Relaxed point defects in HfTi3N2 (Amm2)

Each is one defect in a periodic cell, named by the atoms that it adds and removes. Nearby atoms may have rearranged, and its site needn't be the most stable one. Unless it was free, the lattice is the bulk crystal's, which may come from another functional.

One interstitial Cl atom (ClHf12N24Ti36), relaxed in r2SCAN with the lattice free:
73
Lattice="0 -6.9713 -7.2634 -9.2608 7.0217 -0.0484 -18.5217 14.1444 -14.7205" pbc="T T T"
Ti -20.054 9.274 -20.561
N -21.601 10.698 -20.573
Ti -23.155 12.085 -20.454
N -26.217 14.189 -20.432
Ti -18.497 7.249 -18.956
Ti -24.676 14.233 -19.037
Hf -21.616 10.554 -18.385
Hf -18.493 10.554 -18.385
Ti -20.054 12.75 -17.26
Ti -23.152 12.742 -16.965
N -15.418 7.118 -16.891
N -20.054 10.53 -16.877
N -21.592 14.13 -16.943
Ti -20.054 8.504 -16.788
Ti -16.95 8.527 -16.774
Ti -23.15 15.554 -16.815
N -26.22 17.658 -16.82
Ti -18.473 10.578 -15.371
Ti -24.693 17.704 -15.395
Ti -12.375 3.556 -15.323
Cl -20.054 12.305 -15.038
Hf -15.421 7.057 -14.681
Hf -21.638 14.163 -14.701
Ti -23.162 16.242 -13.288
Ti -10.794 2.203 -13.152
N -12.333 3.613 -13.163
Ti -16.961 9.214 -13.243
N -18.515 10.635 -13.212
N -15.432 10.631 -13.243
N -16.964 7.116 -13.101
N -13.892 7.117 -13.072
Ti -16.962 12.027 -13.096
N -20.054 14.204 -13.061
Ti -13.886 5.006 -13.048
Ti -20.054 12.075 -12.788
Ti -15.433 7.161 -11.676
Ti -9.245 0.166 -11.648
Ti -12.351 7.199 -11.644
Hf -12.35 3.477 -10.951
Hf -9.237 3.477 -10.951
Hf -15.429 10.534 -11.038
Ti -13.892 5.66 -9.56
Ti -10.794 5.652 -9.578
N -12.343 7.055 -9.564
Ti -16.957 12.682 -9.608
N -18.505 14.076 -9.612
N -6.169 0.046 -9.531
Ti -13.898 8.477 -9.462
N -13.889 10.586 -9.459
Ti -10.794 1.464 -9.442
Ti -7.698 1.46 -9.406
N -10.794 3.55 -9.366
N -16.956 10.583 -9.424
Ti -9.239 3.597 -7.982
Ti -15.416 10.632 -8.034
Ti -3.087 -3.425 -7.933
Hf -12.343 7.028 -7.368
Hf -9.244 7.028 -7.368
Hf -6.166 -0.015 -7.321
Hf -9.21 0.069 -7.292
Ti -7.686 2.148 -5.879
N -9.247 3.575 -5.901
N -6.156 3.559 -5.883
Ti -13.887 9.164 -5.931
Ti -10.794 4.971 -5.768
Ti -7.693 4.962 -5.782
N -10.794 7.081 -5.794
N -4.623 0.044 -5.741
Ti -3.082 0.116 -4.336
Hf -6.158 3.462 -3.678
Ti -7.696 5.619 -2.293
N -9.256 7.007 -2.271
N -4.631 3.511 -2.064
